Relaxed structures: C2/m As2Te3(001) on I41/amd TiO2(112)

3 cells of As2Te3(001) on 3 of TiO2(112), with [110] along [3-1-1]; the film is strained by +1.6% and −2.3% in the plane and +0.7% along its normal. The learned potential PET-MAD placed the film on the substrate, for up to three pairs of terminations. DFT then relaxed up to 6 Å on each side of the interface, with the rest of the substrate held and the rest of the film rigid, and the same atoms of each slab alone.

The strained slab of C2/m As2Te3(001) alone (36 As and 54 Te atoms), relaxed in r2SCAN+rVV10:
90
Lattice="5.3533 5.4594 0 -10.7065 5.4594 0 0 0 43.2" pbc="T T F"
As 2.741 3.534 7.291
As -0.828 5.354 7.291
As -4.396 7.175 7.29
Te 3.884 5.709 8.132
Te 0.316 7.529 8.133
Te -3.253 9.349 8.133
Te 0.486 3.508 8.767
Te -3.084 5.328 8.767
Te -6.652 7.147 8.766
As 1.754 5.896 10.09
As -1.815 7.716 10.09
As -5.384 9.535 10.089
Te -2.448 2.616 11.249
Te -6.017 4.435 11.248
Te -9.586 6.255 11.248
Te 3.068 4.056 11.813
Te -0.502 5.876 11.813
Te -4.071 7.696 11.813
As -1.121 0.807 12.965
As -4.69 2.627 12.965
As -8.259 4.447 12.965
Te 0.146 3.104 14.429
Te -3.422 4.923 14.429
Te -6.991 6.743 14.429
Te 2.056 6.37 14.915
Te -1.513 8.19 14.915
Te -5.082 10.01 14.915
As -2.145 3.056 15.935
As -5.713 4.876 15.935
As -9.282 6.696 15.935
As 3.147 4.281 17.204
As -0.422 6.1 17.204
As -3.991 7.92 17.204
Te -1.045 0.954 18.24
Te -4.614 2.774 18.24
Te -8.183 4.594 18.24
Te 0.854 4.219 18.706
Te -2.715 6.039 18.706
Te -6.284 7.859 18.706
As 2.119 6.511 20.179
As -1.45 8.331 20.179
As -5.019 10.151 20.179
Te -2.043 3.277 21.281
Te -5.612 5.097 21.281
Te -9.181 6.917 21.281
Te 3.442 4.742 21.922
Te -0.126 6.562 21.922
Te -3.695 8.382 21.922
As -0.727 1.511 23.02
As -4.296 3.331 23.02
As -7.865 5.15 23.02
Te 0.541 3.808 24.484
Te -3.028 5.627 24.484
Te -6.597 7.447 24.484
Te -2.903 1.615 24.97
Te -6.472 3.435 24.97
Te -10.04 5.255 24.97
As 1.819 1.94 25.99
As -1.75 3.76 25.99
As -5.319 5.58 25.99
As 3.541 4.985 27.26
As -0.027 6.804 27.26
As -3.596 8.624 27.26
Te -0.65 1.658 28.295
Te -4.219 3.478 28.295
Te -7.788 5.298 28.295
Te 1.248 4.923 28.762
Te -2.32 6.743 28.762
Te -5.889 8.563 28.762
As -2.84 1.756 30.234
As -6.409 3.576 30.234
As -9.978 5.395 30.234
Te 1.922 2.151 31.35
Te -1.647 3.97 31.35
Te -5.216 5.79 31.35
Te 3.843 5.427 31.988
Te 0.274 7.247 31.988
Te -3.295 9.067 31.988
As -0.335 2.169 33.106
As -3.904 3.989 33.106
As -7.473 5.808 33.106
Te 0.935 4.564 34.499
Te -2.633 6.384 34.499
Te -6.202 8.204 34.499
Te -2.464 2.345 35.073
Te -6.033 4.164 35.073
Te -9.602 5.984 35.073
As 2.226 2.699 35.94
As -1.343 4.519 35.94
As -4.912 6.338 35.94
